Relaxed structures: Ba2Ca2As2O

In Ba2Ca2As2O, one As atom in 10 was replaced by S, Ge or Te. All runs used one cell of 35 atoms, in which the atoms and the lattice relaxed.

Ba2Ca2As2O (I4/mmm), relaxed in r2SCAN+D3(BJ)-ATM:
{"group": "I4/mmm", "cell": {"a": 4.69, "c": 16.907}, "sites": [["As", "4e", 0, 0, 0.375], ["Ba", "4e", 0, 0, 0.1692], ["Ca", "4c", 0, 0.5, 0], ["O", "2a", 0, 0, 0]]}

Ba2Ca2As2O (I4/mmm), relaxed in PBE0-1/3:
{"group": "I4/mmm", "cell": {"a": 4.703, "c": 16.979}, "sites": [["As", "4e", 0, 0, 0.3747], ["Ba", "4e", 0, 0, 0.1684], ["Ca", "4c", 0, 0.5, 0], ["O", "2a", 0, 0, 0]]}

Ba2Ca2As2O (I4/mmm), relaxed in HSE06:
{"group": "I4/mmm", "cell": {"a": 4.709, "c": 17.013}, "sites": [["As", "4e", 0, 0, 0.3747], ["Ba", "4e", 0, 0, 0.1684], ["Ca", "4c", 0, 0.5, 0], ["O", "2a", 0, 0, 0]]}

S substituting for As in Ba2Ca2As2O (I4/mmm), 1 in 10, relaxed in r2SCAN:
{"group": "I4", "cell": {"a": 10.507, "c": 16.873}, "sites": [["As", "2a", 0, 0, 0.5778], ["As", "8c", 0.1, 0.7005, 0.0752], ["As", "8c", 0.1011, 0.6992, 0.3253], ["Ba", "2a", 0, 0, 0.0301], ["Ba", "2a", 0, 0, 0.3715], ["Ba", "8c", 0.1003, 0.6997, 0.529], ["Ba", "8c", 0.1006, 0.6981, 0.8696], ["Ca", "4b", 0, 0.5, 0.2002], ["Ca", "8c", 0.0994, 0.2, 0.2001], ["Ca", "8c", 0.1009, 0.2015, 0.6986], ["O", "2a", 0, 0, 0.1988], ["O", "8c", 0.0993, 0.7016, 0.7027], ["S", "2a", 0, 0, 0.8198]]}

S substituting for As in Ba2Ca2As2O (I4/mmm), 1 in 10, relaxed in PBEsol:
{"group": "I4", "cell": {"a": 10.391, "c": 16.678}, "sites": [["As", "2a", 0, 0, 0.1774], ["As", "8c", 0.1, 0.7005, 0.6748], ["As", "8c", 0.1008, 0.6993, 0.9255], ["Ba", "2a", 0, 0, 0.6297], ["Ba", "2a", 0, 0, 0.9717], ["Ba", "8c", 0.1003, 0.6998, 0.1288], ["Ba", "8c", 0.1005, 0.6983, 0.4697], ["Ca", "4b", 0, 0.5, 0.3001], ["Ca", "8c", 0.0995, 0.2, 0.8001], ["Ca", "8c", 0.1008, 0.2013, 0.2988], ["O", "2a", 0, 0, 0.7985], ["O", "8c", 0.0993, 0.7016, 0.3029], ["S", "2a", 0, 0, 0.4199]]}

S substituting for As in Ba2Ca2As2O (I4/mmm), 1 in 10, relaxed in r2SCAN+D3(BJ)-ATM:
{"group": "I4", "cell": {"a": 10.458, "c": 16.781}, "sites": [["As", "2a", 0, 0, 0.5777], ["As", "8c", 0.0999, 0.7005, 0.075], ["As", "8c", 0.101, 0.6992, 0.3253], ["Ba", "2a", 0, 0, 0.0292], ["Ba", "2a", 0, 0, 0.372], ["Ba", "8c", 0.1003, 0.6997, 0.5286], ["Ba", "8c", 0.1005, 0.6983, 0.8701], ["Ca", "4b", 0, 0.5, 0.2002], ["Ca", "8c", 0.0994, 0.2, 0.2001], ["Ca", "8c", 0.1009, 0.2015, 0.6987], ["O", "2a", 0, 0, 0.1988], ["O", "8c", 0.0993, 0.7016, 0.7027], ["S", "2a", 0, 0, 0.82]]}

S substituting for As in Ba2Ca2As2O (I4/mmm), 1 in 10, relaxed in HSE06:
{"group": "I4", "cell": {"a": 10.504, "c": 16.875}, "sites": [["As", "2a", 0, 0, 0.1772], ["As", "8c", 0.0998, 0.7006, 0.6746], ["As", "8c", 0.1012, 0.6992, 0.9258], ["Ba", "2a", 0, 0, 0.6309], ["Ba", "2a", 0, 0, 0.9715], ["Ba", "8c", 0.1002, 0.6999, 0.1291], ["Ba", "8c", 0.1008, 0.6975, 0.4693], ["Ca", "4b", 0, 0.5, 0.3], ["Ca", "8c", 0.0995, 0.2, 0.8001], ["Ca", "8c", 0.1008, 0.2013, 0.2987], ["O", "2a", 0, 0, 0.7984], ["O", "8c", 0.0993, 0.7017, 0.303], ["S", "2a", 0, 0, 0.4199]]}

Ge substituting for As in Ba2Ca2As2O (I4/mmm), 1 in 10, spin-polarized, relaxed in r2SCAN:
{"group": "I4", "cell": {"a": 10.582, "c": 16.926}, "sites": [["As", "2a", 0, 0, 0.5807], ["As", "8c", 0.0989, 0.7017, 0.3248], ["As", "8c", 0.0999, 0.7003, 0.0747], ["Ba", "2a", 0, 0, 0.0303], ["Ba", "2a", 0, 0, 0.3692], ["Ba", "8c", 0.1007, 0.6996, 0.532], ["Ba", "8c", 0.1012, 0.6966, 0.8688], ["Ca", "4b", 0, 0.5, 0.1996], ["Ca", "8c", 0.0985, 0.2001, 0.1997], ["Ca", "8c", 0.1019, 0.2031, 0.7009], ["Ge", "2a", 0, 0, 0.8227], ["O", "2a", 0, 0, 0.1986], ["O", "8c", 0.1003, 0.6984, 0.699]]}

Ge substituting for As in Ba2Ca2As2O (I4/mmm), 1 in 10, spin-polarized, relaxed in PBEsol:
{"group": "I4", "cell": {"a": 10.429, "c": 16.848}, "sites": [["As", "2a", 0, 0, 0.575], ["As", "8c", 0.0998, 0.7001, 0.3251], ["As", "8c", 0.1001, 0.6996, 0.0754], ["Ba", "2a", 0, 0, 0.0318], ["Ba", "2a", 0, 0, 0.3684], ["Ba", "8c", 0.1007, 0.6996, 0.5312], ["Ba", "8c", 0.1008, 0.6985, 0.8687], ["Ca", "4b", 0, 0.5, 0.1997], ["Ca", "8c", 0.0999, 0.2001, 0.1999], ["Ca", "8c", 0.1002, 0.2008, 0.6995], ["Ge", "2a", 0, 0, 0.8277], ["O", "2a", 0, 0, 0.2009], ["O", "8c", 0.1004, 0.6994, 0.6992]]}

Ge substituting for As in Ba2Ca2As2O (I4/mmm), 1 in 10, spin-polarized, relaxed in r2SCAN+D3(BJ)-ATM:
{"group": "I4", "cell": {"a": 10.532, "c": 16.832}, "sites": [["As", "2a", 0, 0, 0.5803], ["As", "8c", 0.099, 0.7017, 0.325], ["As", "8c", 0.0999, 0.7003, 0.0747], ["Ba", "2a", 0, 0, 0.0296], ["Ba", "2a", 0, 0, 0.3698], ["Ba", "8c", 0.1007, 0.6996, 0.5314], ["Ba", "8c", 0.1012, 0.6966, 0.8693], ["Ca", "4b", 0, 0.5, 0.1996], ["Ca", "8c", 0.0985, 0.2, 0.1997], ["Ca", "8c", 0.1019, 0.2031, 0.7008], ["Ge", "2a", 0, 0, 0.823], ["O", "2a", 0, 0, 0.1987], ["O", "8c", 0.1003, 0.6986, 0.699]]}

Ge substituting for As in Ba2Ca2As2O (I4/mmm), 1 in 10, spin-polarized, relaxed in PBE0-1/3:
{"group": "I4", "cell": {"a": 10.565, "c": 16.906}, "sites": [["As", "2a", 0, 0, 0.58], ["As", "8c", 0.099, 0.7018, 0.3253], ["As", "8c", 0.0999, 0.7003, 0.0742], ["Ba", "2a", 0, 0, 0.0313], ["Ba", "2a", 0, 0, 0.3689], ["Ba", "8c", 0.1007, 0.6998, 0.5323], ["Ba", "8c", 0.1013, 0.6963, 0.8685], ["Ca", "4b", 0, 0.5, 0.1995], ["Ca", "8c", 0.0985, 0.2002, 0.1997], ["Ca", "8c", 0.102, 0.2032, 0.7008], ["Ge", "2a", 0, 0, 0.8234], ["O", "2a", 0, 0, 0.1984], ["O", "8c", 0.1003, 0.6983, 0.6989]]}

Ge substituting for As in Ba2Ca2As2O (I4/mmm), 1 in 10, spin-polarized, relaxed in HSE06:
{"group": "I4", "cell": {"a": 10.579, "c": 16.939}, "sites": [["As", "2a", 0, 0, 0.5802], ["As", "8c", 0.099, 0.7018, 0.3253], ["As", "8c", 0.0999, 0.7003, 0.0742], ["Ba", "2a", 0, 0, 0.0312], ["Ba", "2a", 0, 0, 0.3689], ["Ba", "8c", 0.1008, 0.6997, 0.5323], ["Ba", "8c", 0.1013, 0.6964, 0.8686], ["Ca", "4b", 0, 0.5, 0.1996], ["Ca", "8c", 0.0984, 0.2002, 0.1998], ["Ca", "8c", 0.102, 0.2032, 0.7008], ["Ge", "2a", 0, 0, 0.8231], ["O", "2a", 0, 0, 0.1984], ["O", "8c", 0.1003, 0.6983, 0.6988]]}

Te substituting for As in Ba2Ca2As2O (I4/mmm), 1 in 10, relaxed in r2SCAN:
{"group": "I4", "cell": {"a": 10.567, "c": 16.991}, "sites": [["As", "2a", 0, 0, 0.5778], ["As", "8c", 0.0996, 0.6999, 0.0754], ["As", "8c", 0.1021, 0.7002, 0.3244], ["Ba", "2a", 0, 0, 0.0371], ["Ba", "2a", 0, 0, 0.3712], ["Ba", "8c", 0.1024, 0.6996, 0.5295], ["Ba", "8c", 0.1031, 0.6897, 0.8702], ["Ca", "4b", 0, 0.5, 0.1986], ["Ca", "8c", 0.0984, 0.201, 0.201], ["Ca", "8c", 0.1028, 0.2052, 0.6961], ["O", "2a", 0, 0, 0.1997], ["O", "8c", 0.0996, 0.7004, 0.7007], ["Te", "2a", 0, 0, 0.8285]]}

Te substituting for As in Ba2Ca2As2O (I4/mmm), 1 in 10, relaxed in PBEsol:
{"group": "I4", "cell": {"a": 10.449, "c": 16.791}, "sites": [["As", "2a", 0, 0, 0.5773], ["As", "8c", 0.0996, 0.7, 0.075], ["As", "8c", 0.1021, 0.7002, 0.3247], ["Ba", "2a", 0, 0, 0.0367], ["Ba", "2a", 0, 0, 0.3714], ["Ba", "8c", 0.1023, 0.6996, 0.5293], ["Ba", "8c", 0.1029, 0.6899, 0.8703], ["Ca", "4b", 0, 0.5, 0.1987], ["Ca", "8c", 0.0985, 0.201, 0.2009], ["Ca", "8c", 0.1027, 0.2049, 0.6962], ["O", "2a", 0, 0, 0.1997], ["O", "8c", 0.0996, 0.7005, 0.7008], ["Te", "2a", 0, 0, 0.8286]]}

Te substituting for As in Ba2Ca2As2O (I4/mmm), 1 in 10, relaxed in r2SCAN+D3(BJ)-ATM:
{"group": "I4", "cell": {"a": 10.518, "c": 16.898}, "sites": [["As", "2a", 0, 0, 0.5776], ["As", "8c", 0.0996, 0.7, 0.0752], ["As", "8c", 0.1022, 0.7002, 0.3245], ["Ba", "2a", 0, 0, 0.0366], ["Ba", "2a", 0, 0, 0.3717], ["Ba", "8c", 0.1023, 0.6996, 0.529], ["Ba", "8c", 0.103, 0.6897, 0.8707], ["Ca", "4b", 0, 0.5, 0.1987], ["Ca", "8c", 0.0984, 0.201, 0.201], ["Ca", "8c", 0.1028, 0.2052, 0.696], ["O", "2a", 0, 0, 0.1998], ["O", "8c", 0.0996, 0.7004, 0.7007], ["Te", "2a", 0, 0, 0.8285]]}

Te substituting for As in Ba2Ca2As2O (I4/mmm), 1 in 10, relaxed in HSE06:
{"group": "I4", "cell": {"a": 10.563, "c": 16.991}, "sites": [["As", "2a", 0, 0, 0.5774], ["As", "8c", 0.0995, 0.7, 0.0748], ["As", "8c", 0.1022, 0.7002, 0.3249], ["Ba", "2a", 0, 0, 0.0373], ["Ba", "2a", 0, 0, 0.3713], ["Ba", "8c", 0.1022, 0.6998, 0.5296], ["Ba", "8c", 0.1032, 0.6896, 0.8698], ["Ca", "4b", 0, 0.5, 0.1986], ["Ca", "8c", 0.0985, 0.2009, 0.2009], ["Ca", "8c", 0.1027, 0.2051, 0.6962], ["O", "2a", 0, 0, 0.1993], ["O", "8c", 0.0996, 0.7005, 0.7008], ["Te", "2a", 0, 0, 0.829]]}
